Relaxed structures: P63/mmc MoTe2(0001) on P3121 Te(10-10)

10 cells of MoTe2(0001) on 4 of Te(10-10), with [1-100] along [0001]; the film is strained by +0.8% and −3.1% in the plane and +1.1% along its normal. The learned potential PET-MAD placed the film on the substrate, for up to three pairs of terminations. DFT then relaxed up to 6 Å on each side of the interface, with the rest of the substrate held and the rest of the film rigid, and the same atoms of each slab alone.

The strained slab of P63/mmc MoTe2(0001) alone (40 Mo and 80 Te atoms), relaxed in r2SCAN+rVV10:
120
Lattice="0 5.9503 0 -17.8663 0 0 0 0 38.4" pbc="T T F"
Te -15.64 2.913 6.679
Te -12.066 2.913 6.679
Te -8.493 2.913 6.679
Te -4.92 2.913 6.679
Te -1.347 2.913 6.679
Te -17.426 5.888 6.679
Te -13.853 5.888 6.679
Te -10.28 5.888 6.679
Te -6.707 5.888 6.679
Te -3.133 5.888 6.679
Mo -17.427 1.937 8.484
Mo -13.854 1.937 8.484
Mo -10.28 1.937 8.484
Mo -6.707 1.937 8.484
Mo -3.134 1.937 8.484
Mo -15.64 4.912 8.484
Mo -12.067 4.912 8.484
Mo -8.494 4.912 8.484
Mo -4.92 4.912 8.484
Mo -1.347 4.912 8.484
Te -15.639 2.911 10.293
Te -12.066 2.911 10.293
Te -8.493 2.911 10.293
Te -4.92 2.911 10.293
Te -1.346 2.911 10.293
Te -17.426 5.886 10.293
Te -13.853 5.886 10.293
Te -10.28 5.886 10.293
Te -6.706 5.886 10.293
Te -3.133 5.886 10.293
Te -17.433 1.967 13.793
Te -13.859 1.967 13.793
Te -10.286 1.967 13.793
Te -6.713 1.967 13.793
Te -3.139 1.967 13.793
Te -15.646 4.942 13.793
Te -12.073 4.942 13.793
Te -8.499 4.942 13.793
Te -4.926 4.942 13.793
Te -1.353 4.942 13.793
Mo -15.646 2.942 15.603
Mo -12.073 2.942 15.603
Mo -8.499 2.942 15.603
Mo -4.926 2.942 15.603
Mo -1.353 2.942 15.603
Mo -17.432 5.917 15.603
Mo -13.859 5.917 15.603
Mo -10.286 5.917 15.603
Mo -6.713 5.917 15.603
Mo -3.139 5.917 15.603
Te -17.432 1.967 17.414
Te -13.859 1.967 17.414
Te -10.286 1.967 17.414
Te -6.712 1.967 17.414
Te -3.139 1.967 17.414
Te -15.646 4.942 17.414
Te -12.072 4.942 17.414
Te -8.499 4.942 17.414
Te -4.926 4.942 17.414
Te -1.353 4.942 17.414
Te -15.646 2.94 20.993
Te -12.073 2.94 20.993
Te -8.499 2.94 20.993
Te -4.926 2.94 20.993
Te -1.353 2.94 20.993
Te -17.433 5.915 20.993
Te -13.859 5.915 20.993
Te -10.286 5.915 20.993
Te -6.713 5.915 20.993
Te -3.139 5.915 20.993
Mo -17.433 1.965 22.804
Mo -13.859 1.965 22.804
Mo -10.286 1.965 22.804
Mo -6.713 1.965 22.804
Mo -3.139 1.965 22.804
Mo -15.646 4.94 22.804
Mo -12.073 4.94 22.804
Mo -8.499 4.94 22.804
Mo -4.926 4.94 22.804
Mo -1.353 4.94 22.804
Te -15.646 2.941 24.615
Te -12.073 2.941 24.615
Te -8.499 2.941 24.615
Te -4.926 2.941 24.615
Te -1.353 2.941 24.615
Te -17.433 5.916 24.615
Te -13.859 5.916 24.615
Te -10.286 5.916 24.615
Te -6.713 5.916 24.615
Te -3.139 5.916 24.615
Te -17.439 1.991 28.109
Te -13.866 1.991 28.109
Te -10.292 1.991 28.109
Te -6.719 1.991 28.109
Te -3.146 1.991 28.109
Te -15.652 4.967 28.109
Te -12.079 4.967 28.109
Te -8.506 4.967 28.109
Te -4.933 4.967 28.109
Te -1.359 4.967 28.109
Mo -15.654 2.966 29.918
Mo -12.08 2.966 29.918
Mo -8.507 2.966 29.918
Mo -4.934 2.966 29.918
Mo -1.361 2.966 29.918
Mo -17.44 5.941 29.918
Mo -13.867 5.941 29.918
Mo -10.294 5.941 29.918
Mo -6.721 5.941 29.918
Mo -3.147 5.941 29.918
Te -17.438 1.991 31.721
Te -13.865 1.991 31.721
Te -10.291 1.991 31.721
Te -6.718 1.991 31.721
Te -3.145 1.991 31.721
Te -15.651 4.966 31.721
Te -12.078 4.966 31.721
Te -8.505 4.966 31.721
Te -4.931 4.966 31.721
Te -1.358 4.966 31.721
